Relaxed structures from a DFT study of the Al adatom on Al-terminated L12 Al3Sc(110)

They can include metastable forms and reference structures, such as a clean host or a free molecule. Learned potentials proposed many of the starting structures, and made any amorphous part.

The clean face (11 Al and 3 Sc atoms), relaxed in r2SCAN with the first 6 atoms held:
14
Lattice="4.0866 0 0 0 5.7794 0 0 0 24" pbc="T T F"
Al 2.043 1.445 6.5
Al 2.043 4.335 6.5
Sc 0 0 7.945
Al 0 2.89 7.945
Al 2.043 1.445 9.39
Al 2.043 4.335 9.39
Al 0 0 10.853
Sc 0 2.89 10.889
Al 2.043 1.47 12.337
Al 2.043 4.309 12.337
Sc 0 0 13.713
Al 0 2.89 13.992
Al 2.043 1.492 15.139
Al 2.043 4.287 15.139

A slab (66 Al and 18 Sc atoms), relaxed in r2SCAN with the first 36 atoms held:
84
Lattice="12.2599 0 0 0 11.5588 0 0 0 24" pbc="T T F"
Al 2.043 1.445 6.5
Al 6.13 1.445 6.5
Al 10.217 1.445 6.5
Al 2.043 4.335 6.5
Al 6.13 4.335 6.5
Al 10.217 4.335 6.5
Al 2.043 7.224 6.5
Al 6.13 7.224 6.5
Al 10.217 7.224 6.5
Al 2.043 10.114 6.5
Al 6.13 10.114 6.5
Al 10.217 10.114 6.5
Sc 0 0 7.945
Sc 4.087 0 7.945
Sc 8.173 0 7.945
Al 0 2.89 7.945
Al 4.087 2.89 7.945
Al 8.173 2.89 7.945
Sc 0 5.779 7.945
Sc 4.087 5.779 7.945
Sc 8.173 5.779 7.945
Al 0 8.669 7.945
Al 4.087 8.669 7.945
Al 8.173 8.669 7.945
Al 2.043 1.445 9.39
Al 6.13 1.445 9.39
Al 10.217 1.445 9.39
Al 2.043 4.335 9.39
Al 6.13 4.335 9.39
Al 10.217 4.335 9.39
Al 2.043 7.224 9.39
Al 6.13 7.224 9.39
Al 10.217 7.224 9.39
Al 2.043 10.114 9.39
Al 6.13 10.114 9.39
Al 10.217 10.114 9.39
Al 0 0 10.855
Al 4.087 0 10.855
Al 8.173 0 10.855
Sc 0 2.89 10.893
Sc 4.087 2.89 10.893
Sc 8.173 2.89 10.893
Al 0 5.779 10.855
Al 4.087 5.779 10.855
Al 8.173 5.779 10.855
Sc 0 8.669 10.893
Sc 4.087 8.669 10.893
Sc 8.173 8.669 10.893
Al 2.043 1.466 12.342
Al 6.13 1.466 12.342
Al 10.217 1.466 12.342
Al 2.043 4.313 12.342
Al 6.13 4.313 12.342
Al 10.217 4.313 12.342
Al 2.043 7.246 12.342
Al 6.13 7.246 12.342
Al 10.217 7.246 12.342
Al 2.043 10.093 12.342
Al 6.13 10.093 12.342
Al 10.217 10.093 12.342
Sc 0 0 13.715
Sc 4.087 0 13.715
Sc 8.173 0 13.715
Sc 0 5.779 13.715
Sc 4.087 5.779 13.715
Sc 8.173 5.779 13.715
Al 0 2.89 14
Al 4.087 2.89 14
Al 8.173 2.89 14
Al 0 8.669 14
Al 4.087 8.669 14
Al 8.173 8.669 14
Al 2.043 1.487 15.15
Al 6.13 1.487 15.15
Al 10.217 1.487 15.15
Al 2.043 4.292 15.15
Al 6.13 4.292 15.15
Al 10.217 4.292 15.15
Al 2.043 7.266 15.15
Al 6.13 7.266 15.15
Al 10.217 7.266 15.15
Al 2.043 10.072 15.15
Al 6.13 10.072 15.15
Al 10.217 10.072 15.15

A slab (67 Al and 18 Sc atoms), relaxed in r2SCAN with the first 36 atoms held:
85
Lattice="12.2599 0 0 0 11.5588 0 0 0 24" pbc="T T F"
Al 2.043 1.445 6.5
Al 6.13 1.445 6.5
Al 10.217 1.445 6.5
Al 2.043 4.335 6.5
Al 6.13 4.335 6.5
Al 10.217 4.335 6.5
Al 2.043 7.224 6.5
Al 6.13 7.224 6.5
Al 10.217 7.224 6.5
Al 2.043 10.114 6.5
Al 6.13 10.114 6.5
Al 10.217 10.114 6.5
Sc 0 0 7.945
Sc 4.087 0 7.945
Sc 8.173 0 7.945
Al 0 2.89 7.945
Al 4.087 2.89 7.945
Al 8.173 2.89 7.945
Sc 0 5.779 7.945
Sc 4.087 5.779 7.945
Sc 8.173 5.779 7.945
Al 0 8.669 7.945
Al 4.087 8.669 7.945
Al 8.173 8.669 7.945
Al 2.043 1.445 9.39
Al 6.13 1.445 9.39
Al 10.217 1.445 9.39
Al 2.043 4.335 9.39
Al 6.13 4.335 9.39
Al 10.217 4.335 9.39
Al 2.043 7.224 9.39
Al 6.13 7.224 9.39
Al 10.217 7.224 9.39
Al 2.043 10.114 9.39
Al 6.13 10.114 9.39
Al 10.217 10.114 9.39
Al 0 0 10.84
Al 0 5.779 10.804
Al 4.089 0 10.864
Al 8.171 0 10.864
Sc 0 2.889 10.877
Sc 4.09 2.888 10.901
Sc 8.17 2.888 10.901
Al 4.1 5.779 10.86
Al 8.16 5.779 10.86
Sc 0 8.669 10.877
Sc 4.09 8.671 10.901
Sc 8.17 8.671 10.901
Al 2.038 1.459 12.329
Al 10.222 1.459 12.329
Al 2.051 4.309 12.344
Al 10.209 4.309 12.344
Al 2.051 7.249 12.344
Al 10.209 7.249 12.344
Al 2.038 10.1 12.329
Al 10.222 10.1 12.329
Al 6.13 1.467 12.363
Al 6.13 4.316 12.358
Al 6.13 7.242 12.358
Al 6.13 10.092 12.363
Sc 0 5.779 13.58
Sc 0 0 13.702
Sc 4.062 0 13.744
Sc 8.198 0 13.744
Sc 4.064 5.779 13.736
Sc 8.196 5.779 13.736
Al 0 2.899 13.883
Al 0 8.66 13.883
Al 4.07 2.9 14.037
Al 8.19 2.9 14.037
Al 4.07 8.659 14.037
Al 8.19 8.659 14.037
Al 2.002 1.515 15.156
Al 6.13 1.484 15.154
Al 10.257 1.515 15.156
Al 1.961 4.312 15.248
Al 6.13 4.301 15.153
Al 10.299 4.312 15.248
Al 1.962 7.246 15.248
Al 10.298 7.246 15.248
Al 6.13 7.258 15.153
Al 2.002 10.044 15.156
Al 10.257 10.044 15.157
Al 6.13 10.075 15.154
Al 0 5.78 16.618

A slab (67 Al and 18 Sc atoms), relaxed in r2SCAN with the first 36 atoms held:
85
Lattice="12.2599 0 0 0 11.5588 0 0 0 24" pbc="T T F"
Al 2.043 1.445 6.5
Al 6.13 1.445 6.5
Al 10.217 1.445 6.5
Al 2.043 4.335 6.5
Al 6.13 4.335 6.5
Al 10.217 4.335 6.5
Al 2.043 7.224 6.5
Al 6.13 7.224 6.5
Al 10.217 7.224 6.5
Al 2.043 10.114 6.5
Al 6.13 10.114 6.5
Al 10.217 10.114 6.5
Sc 0 0 7.945
Sc 4.087 0 7.945
Sc 8.173 0 7.945
Al 0 2.89 7.945
Al 4.087 2.89 7.945
Al 8.173 2.89 7.945
Sc 0 5.779 7.945
Sc 4.087 5.779 7.945
Sc 8.173 5.779 7.945
Al 0 8.669 7.945
Al 4.087 8.669 7.945
Al 8.173 8.669 7.945
Al 2.043 1.445 9.39
Al 6.13 1.445 9.39
Al 10.217 1.445 9.39
Al 2.043 4.335 9.39
Al 6.13 4.335 9.39
Al 10.217 4.335 9.39
Al 2.043 7.224 9.39
Al 6.13 7.224 9.39
Al 10.217 7.224 9.39
Al 2.043 10.114 9.39
Al 6.13 10.114 9.39
Al 10.217 10.114 9.39
Al 4.087 5.787 10.842
Al 4.087 11.552 10.842
Al 8.183 0 10.857
Al 12.25 0 10.857
Sc 4.087 2.89 10.855
Sc 8.176 2.89 10.907
Sc 12.258 2.89 10.908
Al 8.183 5.78 10.857
Al 12.25 5.78 10.857
Sc 0 8.669 10.895
Sc 4.087 8.669 10.885
Sc 8.174 8.669 10.895
Al 2.046 1.458 12.317
Al 6.127 1.458 12.317
Al 2.046 4.322 12.317
Al 6.127 4.322 12.317
Al 2.047 7.237 12.34
Al 6.126 7.236 12.339
Al 2.047 10.102 12.339
Al 6.126 10.102 12.339
Al 10.217 1.455 12.35
Al 10.216 4.324 12.351
Al 10.216 7.247 12.352
Al 10.217 10.091 12.352
Sc 0.014 0.004 13.731
Sc 4.087 0.013 13.72
Sc 8.159 0.004 13.731
Al 4.087 2.89 13.663
Sc 0.014 5.776 13.732
Sc 4.087 5.767 13.721
Sc 8.159 5.776 13.732
Al 0.031 2.89 14.011
Al 8.142 2.889 14.01
Al 4.087 8.67 13.977
Al 8.179 8.669 13.99
Al 12.254 8.67 13.99
Al 2.043 7.277 15.15
Al 6.13 7.276 15.15
Al 10.216 7.259 15.149
Al 6.13 10.063 15.149
Al 10.216 10.081 15.149
Al 2.054 1.478 15.196
Al 6.119 1.478 15.196
Al 10.217 1.498 15.162
Al 2.054 4.301 15.196
Al 6.118 4.301 15.196
Al 10.216 4.28 15.161
Al 2.043 10.063 15.15
Al 4.086 2.89 16.329

A slab (67 Al and 18 Sc atoms), relaxed in r2SCAN with the first 36 atoms held:
85
Lattice="12.2599 0 0 0 11.5588 0 0 0 24" pbc="T T F"
Al 2.043 1.445 6.5
Al 6.13 1.445 6.5
Al 10.217 1.445 6.5
Al 2.043 4.335 6.5
Al 6.13 4.335 6.5
Al 10.217 4.335 6.5
Al 2.043 7.224 6.5
Al 6.13 7.224 6.5
Al 10.217 7.224 6.5
Al 2.043 10.114 6.5
Al 6.13 10.114 6.5
Al 10.217 10.114 6.5
Sc 0 0 7.945
Sc 4.087 0 7.945
Sc 8.173 0 7.945
Al 0 2.89 7.945
Al 4.087 2.89 7.945
Al 8.173 2.89 7.945
Sc 0 5.779 7.945
Sc 4.087 5.779 7.945
Sc 8.173 5.779 7.945
Al 0 8.669 7.945
Al 4.087 8.669 7.945
Al 8.173 8.669 7.945
Al 2.043 1.445 9.39
Al 6.13 1.445 9.39
Al 10.217 1.445 9.39
Al 2.043 4.335 9.39
Al 6.13 4.335 9.39
Al 10.217 4.335 9.39
Al 2.043 7.224 9.39
Al 6.13 7.224 9.39
Al 10.217 7.224 9.39
Al 2.043 10.114 9.39
Al 6.13 10.114 9.39
Al 10.217 10.114 9.39
Al 0 5.786 10.842
Al 0 11.552 10.842
Al 4.097 0 10.857
Al 8.163 0 10.857
Sc 0 2.89 10.855
Sc 4.089 2.89 10.908
Sc 8.171 2.89 10.908
Al 4.096 5.78 10.857
Al 8.164 5.78 10.857
Sc 0 8.669 10.885
Sc 4.087 8.669 10.895
Sc 8.173 8.669 10.895
Al 2.041 1.458 12.317
Al 10.22 1.458 12.317
Al 2.04 4.321 12.317
Al 10.22 4.321 12.317
Al 2.039 7.236 12.339
Al 10.221 7.236 12.34
Al 2.039 10.102 12.339
Al 10.221 10.102 12.339
Al 6.13 1.455 12.351
Al 6.13 4.324 12.35
Al 6.13 7.247 12.352
Al 6.13 10.091 12.352
Sc 0 0.013 13.72
Sc 4.073 0.003 13.731
Sc 8.187 0.003 13.731
Al 0 2.89 13.662
Sc 0 5.767 13.72
Sc 4.072 5.776 13.732
Sc 8.188 5.776 13.732
Al 4.056 2.889 14.01
Al 8.204 2.889 14.011
Al 0 8.67 13.977
Al 4.093 8.669 13.99
Al 8.167 8.669 13.991
Al 2.044 7.276 15.149
Al 6.13 7.258 15.148
Al 2.044 10.063 15.15
Al 10.216 10.063 15.149
Al 2.033 1.478 15.196
Al 6.13 1.498 15.163
Al 10.227 1.478 15.196
Al 2.031 4.301 15.195
Al 6.13 4.28 15.16
Al 10.229 4.301 15.195
Al 10.216 7.277 15.15
Al 6.13 10.08 15.15
Al 0 2.887 16.329
